Relaxed surfaces of CaMnO3 (Pnma)

Miller indices refer to the conventional cell with roughly a = 5.4 Å, b = 7.6 Å, c = 5.3 Å. A slab's termination, or an adsorbate's site, needn't be the most stable one. Unless it was free, the lattice is the bulk crystal's, which may come from another functional.

A (120) slab (16 Ca, 16 Mn and 48 O atoms, net moment 2 μB), relaxed in r2SCAN+U:
80
Lattice="5.2484 0 0 0 12.9153 0 0 0 26.9686" pbc="T T F"
O 5.247 1.126 7.087
O 0.207 7.664 7.102
Ca 5.188 5.65 8.234
Ca 0.072 11.985 8.17
Mn 5.205 2.296 8.254
O 2.868 5.659 8.258
Mn 5.178 8.78 8.289
O 2.374 12.141 8.328
O 3.805 9.898 8.411
O 1.056 3.668 8.675
O 3.672 3.026 8.829
O 1.173 9.828 9.097
Mn 2.606 4.456 9.518
O 4.892 7.51 9.622
Mn 2.652 10.917 9.593
O 0.309 1.136 9.695
Ca 2.619 1.059 9.717
Ca 2.566 7.677 9.783
O 4.197 11.842 10.157
O 1.485 5.722 10.373
O 4.126 5.077 10.502
O 1.535 11.886 10.809
O 3.004 9.611 11.116
O 2.276 3.208 11.183
Ca 5.22 3.153 11.172
Mn 5.231 6.476 11.195
Mn 0.006 0.023 11.257
Ca 0.071 9.921 11.33
O 3.745 1.078 11.678
O 1.095 7.898 11.831
O 3.708 7.224 12.034
O 1.104 1.112 12.312
Ca 2.636 5.22 12.558
Mn 2.598 2.2 12.705
O 0.329 5.435 12.707
Mn 2.649 8.651 12.675
O 4.902 11.82 12.706
Ca 2.611 12.034 12.853
O 4.1 3.236 13.17
O 1.547 10.053 13.394
O 4.171 9.404 13.585
O 1.481 3.267 13.784
Ca 5.221 7.388 14.076
O 2.977 1.07 14.247
O 2.254 7.613 14.243
Mn 5.211 4.349 14.269
Mn 0.041 10.795 14.289
Ca 0.026 1.331 14.396
O 3.704 5.379 14.638
O 1.089 12.238 14.924
O 3.726 11.562 15.144
O 1.098 5.443 15.29
Ca 2.72 9.511 15.595
Mn 2.619 0.075 15.735
Mn 2.651 6.533 15.716
O 4.887 3.295 15.777
Ca 2.582 3.421 15.8
O 0.415 9.866 15.863
O 4.127 7.537 16.091
O 1.507 1.448 16.453
O 4.08 0.822 16.628
O 1.668 7.621 16.848
Ca 5.197 11.837 17.159
O 2.972 5.389 17.275
Ca 0.021 5.557 17.274
Mn 5.237 2.115 17.436
Mn 0.069 8.588 17.358
O 2.225 11.915 17.375
O 3.86 9.884 17.876
O 1.072 3.535 18.093
O 3.701 2.88 18.318
O 0.277 0.919 18.704
Ca 2.586 0.926 18.722
Mn 2.597 4.263 18.707
O 5.001 7.389 18.663
Mn 2.621 10.77 18.651
O 1.337 9.725 18.839
Ca 2.724 7.486 18.869
O 2.61 5.43 19.884
O 3.048 11.774 19.86

A (210) slab (20 Ca, 20 Mn and 60 O atoms), relaxed in r2SCAN+U:
100
Lattice="5.2484 0 0 0 15.7768 0 0 0 29.3913" pbc="T T F"
O 2.255 1.255 7.25
Mn 2.689 0.742 8.668
O 1.523 5.053 8.744
O 1.051 12.886 8.7
O 3.044 14.83 8.784
O 4.762 6.801 8.961
Ca 2.481 7.015 9.244
O 4.065 1.568 9.338
Ca 0.075 14.815 9.316
Mn 2.544 13.116 9.647
Mn 0.097 5.365 9.714
O 1.477 1.014 9.917
O 1.245 9.081 9.997
Ca 2.537 3.475 10.095
Ca 0.151 11.322 10.112
O 2.477 11.321 10.34
O 0.267 3.474 10.422
O 3.622 5.341 10.844
O 4.193 13.276 10.776
Mn 5.162 1.781 10.966
O 1.019 6.048 11.126
Mn 2.513 9.636 11.084
O 1.484 13.965 11.149
O 3.005 7.855 11.424
O 4.798 15.752 11.454
Ca 0.021 7.99 11.75
Ca 2.522 0.072 11.893
O 3.637 2.359 11.884
O 4.246 10.219 11.871
Mn 2.613 6.137 12.171
Mn 5.222 14.045 12.164
O 1.031 1.967 12.476
Ca 5.137 4.343 12.602
O 1.577 9.94 12.563
Ca 2.684 12.259 12.572
O 2.188 4.404 12.887
O 0.361 12.298 12.863
O 4.102 6.275 13.309
O 3.672 14.185 13.35
Mn 5.199 10.546 13.447
Mn 2.554 2.652 13.463
O 1.49 6.939 13.535
O 1.042 14.81 13.597
O 4.852 8.77 13.995
O 2.934 0.893 14.054
Ca 5.229 0.942 14.31
Ca 2.567 8.827 14.349
O 4.075 3.29 14.404
O 3.697 11.168 14.361
Mn 5.212 7.053 14.671
Mn 2.588 14.911 14.722
O 1.451 2.897 14.989
O 1.073 10.796 15.032
Ca 5.191 13.137 15.044
Ca 2.605 5.245 15.083
O 0.31 5.294 15.339
O 2.228 13.194 15.398
O 3.666 7.155 15.796
Mn 5.178 3.536 15.93
Mn 2.575 11.418 15.946
O 4.114 15.025 15.858
O 1.048 7.779 16.044
O 1.477 15.689 16.084
O 4.812 1.783 16.506
O 2.985 9.667 16.531
Ca 2.513 1.844 16.791
Ca 0.06 9.705 16.822
O 4.201 12.024 16.83
O 3.655 4.221 16.917
Mn 5.237 0.05 17.222
Mn 2.598 7.919 17.229
O 1.013 3.828 17.509
Ca 5.146 6.115 17.5
O 1.622 11.745 17.523
Ca 2.645 13.974 17.643
O 2.174 6.213 17.94
O 0.381 14.108 17.97
O 4.108 7.999 18.244
O 3.643 0.139 18.267
Mn 5.138 12.328 18.309
Mn 2.538 4.406 18.428
O 0.998 0.847 18.549
O 1.568 8.688 18.618
O 2.891 2.713 18.971
O 5.101 10.643 19.053
Ca 5.161 2.713 19.297
Ca 2.775 10.642 19.281
O 3.87 12.884 19.396
O 4.101 5.173 19.476
Mn 2.721 0.822 19.679
Mn 5.168 8.848 19.746
O 1.441 4.618 20.055
Ca 2.699 7.149 20.078
Ca 5.105 14.95 20.149
O 2.138 15.164 20.432
O 4.147 1.135 20.649
O 0.42 7.134 20.609
Mn 0.065 5.445 20.726
O 3.675 9.077 20.694
O 4.879 4.933 22.144
